Tetragonal SrLiZn from first principles

SrLiZn was derived from SrMgZn (P4/nmm; itself a constructed crystal) by replacing Mg by Li.

How was it computed?
We optimised the atoms and lattice with plane-wave r2SCAN in our DFT code, keeping the symmetry. For comparison we relaxed it with the hybrid HSE06 (our DFT code), PBEsol (our DFT code) and the machine-learned potential PET-OMat-S.

Computing times, on virtual CPUs of a shared Intel Xeon server
Method | k-points | One run
r2SCAN (our DFT code) | 8×8×4 | 65 s on 1 CPU
PBEsol (our DFT code) | 8×8×4 | 47 s on 1 CPU
MS1 (VASP) | 8×8×4 | not given
r2SCAN+D4 (VASP) | 8×8×4 | not given
HSE06 (our DFT code) | 7×7×3 | 91 s on 2 CPUs
PET-OMat-S | n/a | under 1 s on 1 CPU
One run is the wall time to compute the 6-atom cell from scratch, at fixed geometry with those k-points, plus any analysis of its bands, orbitals and charges, which differs between methods.

HSE06 tends to make a metal's bands too wide and its moments too large, so a GGA is often nearer to measurement. The density of states is a broadened average over interpolated bands, and can be 20% or more from the value at the Fermi level itself.

Where are the atoms?
Tetragonal, P4/nmm (No. 129, origin choice 1), with a = 4.566 Å, c = 7.931 Å
Li 2a (0, 0, 0)
Zn 2c (0, 1/2, 0.213)
Sr 2c (1/2, 0, 0.339)

What does the calculation predict?
Property | r2SCAN | HSE06 | PBEsol | PET-OMat-S
Formation energy (eV/atom) | −0.104 | −0.089 | −0.082 | −0.139
Volume per atom (Å³) | 27.56 | 28.24 | 26.45 | 27.73
Bulk modulus (GPa) | n/a | 21 | 23 | 21
Density of states at E_F (states/eV per atom) | 0.77 | 0.68 | 0.83 | n/a
Shear modulus (GPa) | n/a | n/a | 9 | 9
Debye temperature from elasticity (K) | n/a | n/a | 185 | 189
Highest phonon at Γ (cm⁻¹) | 287 | 286 | 293 | 271

It has no band gap in r2SCAN. It has none in HSE06 either.

What is known of its stability?
At 0 K, r2SCAN finds no imaginary vibration at the zone centre.